Relaxed structures: Fm-3m HoAs(100) on Fm-3m ScN(100)

5 cells of HoAs(100) on 8 of ScN(100), with [031] along [001]; the film is strained by −1.2% and −1.2% in the plane and +0.5% along its normal. The learned potential PET-MAD placed the film on the substrate, for up to three pairs of terminations. DFT then relaxed up to 6 Å on each side of the interface, with the rest of the substrate held and the rest of the film rigid, and the same atoms of each slab alone.

The interface (20 As, 20 Ho, 80 N and 80 Sc atoms), relaxed in r2SCAN+rVV10:
200
Lattice="6.3688 6.3688 0 -6.3688 6.3688 0 0 0 46.08" pbc="T T F"
N -3.184 3.183 7.102
N 0 3.183 7.102
Sc -1.592 4.775 7.13
Sc 1.592 4.775 7.13
N -3.184 6.367 7.102
N 0 6.367 7.102
N 3.185 6.367 7.102
Sc -4.777 7.96 7.13
Sc -1.592 7.96 7.13
Sc 1.592 7.96 7.13
Sc 4.777 7.96 7.13
N -3.184 9.552 7.102
N 0 9.552 7.102
Sc -1.592 11.144 7.13
Sc 1.592 11.144 7.13
N 0 12.736 7.102
N 1.591 1.591 9.287
Sc -3.182 3.185 9.303
Sc 0.003 3.185 9.303
N -1.594 4.775 9.287
N 1.591 4.775 9.287
N 4.775 4.775 9.287
Sc -6.366 6.369 9.303
Sc -3.182 6.369 9.303
Sc 0.003 6.369 9.303
Sc 3.187 6.369 9.303
N -1.594 7.96 9.287
N 1.591 7.96 9.287
N 4.775 7.96 9.287
Sc -3.182 9.553 9.303
Sc 0.003 9.553 9.303
N 1.591 11.144 9.287
N 0 0 11.522
Sc -1.592 1.592 11.522
Sc 1.592 1.592 11.522
N -3.184 3.184 11.522
N 0 3.184 11.522
N 3.184 3.184 11.522
Sc -4.777 4.777 11.522
Sc -1.592 4.777 11.522
Sc 1.592 4.777 11.522
Sc 4.777 4.777 11.522
N -3.184 6.369 11.522
N 0 6.369 11.522
N 3.184 6.369 11.522
Sc -1.592 7.961 11.522
Sc 1.592 7.961 11.522
N 0 9.553 11.522
Sc 0 0 13.774
N -1.592 1.592 13.774
N 1.592 1.592 13.774
Sc -3.184 3.184 13.774
Sc 0 3.184 13.774
Sc 3.184 3.184 13.774
N -4.777 4.777 13.774
N -1.592 4.777 13.774
N 1.592 4.777 13.774
N 4.777 4.777 13.774
Sc -3.184 6.369 13.774
Sc 0 6.369 13.774
Sc 3.184 6.369 13.774
N -1.592 7.961 13.774
N 1.592 7.961 13.774
Sc 0 9.553 13.774
N 0 0 16.025
Sc -1.592 1.592 16.025
Sc 1.592 1.592 16.025
N -3.184 3.184 16.025
N 0 3.184 16.025
N 3.184 3.184 16.025
Sc -4.777 4.777 16.025
Sc -1.592 4.777 16.025
Sc 1.592 4.777 16.025
Sc 4.777 4.777 16.025
N -3.184 6.369 16.025
N 0 6.369 16.025
N 3.184 6.369 16.025
Sc -1.592 7.961 16.025
Sc 1.592 7.961 16.025
N 0 9.553 16.025
Sc 0 0 18.277
N -1.592 1.592 18.277
N 1.592 1.592 18.277
Sc -3.184 3.184 18.277
Sc 0 3.184 18.277
Sc 3.184 3.184 18.277
N -4.777 4.777 18.277
N -1.592 4.777 18.277
N 1.592 4.777 18.277
N 4.777 4.777 18.277
Sc -3.184 6.369 18.277
Sc 0 6.369 18.277
Sc 3.184 6.369 18.277
N -1.592 7.961 18.277
N 1.592 7.961 18.277
Sc 0 9.553 18.277
N 0 0 20.529
Sc -1.592 1.592 20.529
Sc 1.592 1.592 20.529
N -3.184 3.184 20.529
N 0 3.184 20.529
N 3.184 3.184 20.529
Sc -4.777 4.777 20.529
Sc -1.592 4.777 20.529
Sc 1.592 4.777 20.529
Sc 4.777 4.777 20.529
N -3.184 6.369 20.529
N 0 6.369 20.529
N 3.184 6.369 20.529
Sc -1.592 7.961 20.529
Sc 1.592 7.961 20.529
N 0 9.553 20.529
N -4.776 7.958 22.732
Sc -0.01 3.186 22.762
Sc 3.188 3.191 22.76
N -4.767 4.768 22.772
N -1.593 4.774 22.763
N 1.581 4.787 22.762
N 4.778 4.779 22.762
Sc -3.179 6.363 22.763
Sc 0 6.374 22.769
Sc 3.18 6.372 22.771
N -1.583 7.971 22.764
N 1.591 7.963 22.797
N 4.766 7.951 22.769
Sc 3.182 9.548 22.773
Sc 0.007 9.555 22.772
Sc -0.003 12.73 22.764
Sc -4.78 7.955 24.932
N -0.026 3.171 24.979
N 3.179 3.211 24.97
Sc -1.595 4.77 25.012
Sc 1.576 4.807 25.003
Sc 4.781 4.782 25.009
N -3.158 6.368 24.986
N 0.002 6.398 25.048
Sc 4.745 7.944 25.026
Sc -1.564 7.976 25.009
Sc 1.59 7.967 25.049
Sc 1.61 11.117 25.033
N 0.008 12.713 24.993
N 3.153 6.381 25.052
N 3.175 9.524 25.064
N 0.03 9.554 25.058
N -4.763 7.961 27.017
Sc 0.015 3.119 27.122
Sc 3.118 3.187 27.099
Sc -3.176 6.444 27.135
N 1.497 4.73 27.176
N -1.569 4.755 27.172
N 4.761 4.783 27.166
Sc -6.3 6.377 27.152
N 4.821 7.859 27.234
N -1.651 8.066 27.188
Sc -3.121 3.221 27.34
N -4.668 4.841 27.252
Sc -0.054 6.32 27.288
Sc 3.206 6.305 27.306
Sc -0.065 9.61 27.317
N 1.557 7.959 27.593
Ho 1.46 7.962 29.979
As 1.415 1.618 30.131
As -2.399 2.941 30.217
As 2.77 5.418 30.198
As -1.126 6.642 30.177
As 0.099 10.506 30.198
Ho -3.756 5.381 30.311
Ho 5.212 6.768 30.319
Ho 0.196 4.198 30.352
Ho -2.348 9.183 30.36
Ho 1.419 1.601 33.122
Ho -2.427 2.876 33.098
As 0.157 4.151 33.137
As -3.68 5.431 33.124
Ho 2.698 5.455 33.095
Ho -1.099 6.7 33.093
As 5.249 6.707 33.129
As 1.423 7.97 33.099
As -2.401 9.239 33.138
Ho 0.156 10.495 33.095
As 1.422 1.605 35.978
As -2.399 2.879 35.978
Ho 0.149 4.151 36.009
Ho -3.672 5.425 36.009
As 2.696 5.427 35.978
As -1.125 6.7 35.978
Ho 5.244 6.699 36.009
Ho 1.423 7.973 36.009
Ho -2.398 9.246 36.009
As 0.148 10.522 35.978
Ho 1.422 1.606 38.817
Ho -2.4 2.88 38.817
Ho 2.695 5.428 38.817
Ho -1.126 6.701 38.817
Ho 0.148 10.523 38.817
As 0.149 4.154 38.97
As -3.672 5.427 38.97
As 5.244 6.701 38.97
As 1.423 7.975 38.97
As -2.398 9.248 38.97

The strained slab of Fm-3m HoAs(100) alone (20 As and 20 Ho atoms), relaxed in r2SCAN+rVV10:
40
Lattice="6.3688 6.3688 0 -6.3688 6.3688 0 0 0 22.4" pbc="T T F"
As 1.412 1.605 6.814
As -2.409 2.879 6.814
As 2.686 5.427 6.814
As -1.135 6.701 6.814
As 0.139 10.522 6.814
Ho 0.138 4.153 6.984
Ho -3.683 5.427 6.984
Ho 5.234 6.7 6.984
Ho 1.412 7.974 6.984
Ho -2.409 9.248 6.984
Ho 1.413 1.604 9.75
Ho -2.408 2.877 9.75
Ho 2.687 5.425 9.75
Ho -1.134 6.699 9.75
Ho 0.14 10.52 9.75
As 0.139 4.151 9.792
As -3.682 5.425 9.792
As 5.234 6.699 9.792
As 1.413 7.972 9.792
As -2.408 9.246 9.792
As 1.414 1.601 12.641
As -2.407 2.875 12.641
As 2.688 5.423 12.641
As -1.133 6.697 12.641
As 0.14 10.518 12.641
Ho 0.141 4.147 12.672
Ho -3.68 5.421 12.672
Ho 5.236 6.695 12.672
Ho 1.415 7.969 12.672
Ho -2.406 9.243 12.672
Ho 1.414 1.603 15.481
Ho -2.408 2.876 15.481
Ho 2.687 5.424 15.481
Ho -1.134 6.697 15.481
Ho 0.14 10.519 15.481
As 0.141 4.15 15.633
As -3.68 5.423 15.633
As 5.236 6.697 15.633
As 1.415 7.971 15.633
As -2.406 9.245 15.633
